Relaxed surfaces of HfIn2Ru2 (I4/mmm)

Miller indices refer to the conventional cell with roughly a = 3.3 Å, c = 16.4 Å. A slab's termination, or an adsorbate's site, needn't be the most stable one. Unless it was free, the lattice is the bulk crystal's, which may come from another functional.

A (001) slab (2 Hf, 4 In and 4 Ru atoms), relaxed in r2SCAN:
10
Lattice="3.3075 0 0 0 3.3075 0 0 0 29.224" pbc="T T F"
In 0 0 7.463
Ru 1.654 1.654 8.986
Hf 0 0 10.557
Ru 1.654 1.654 12.128
In 0 0 13.624
In 1.654 1.654 15.6
Ru 0 0 17.096
Hf 1.654 1.654 18.667
Ru 0 0 20.238
In 1.654 1.654 21.761
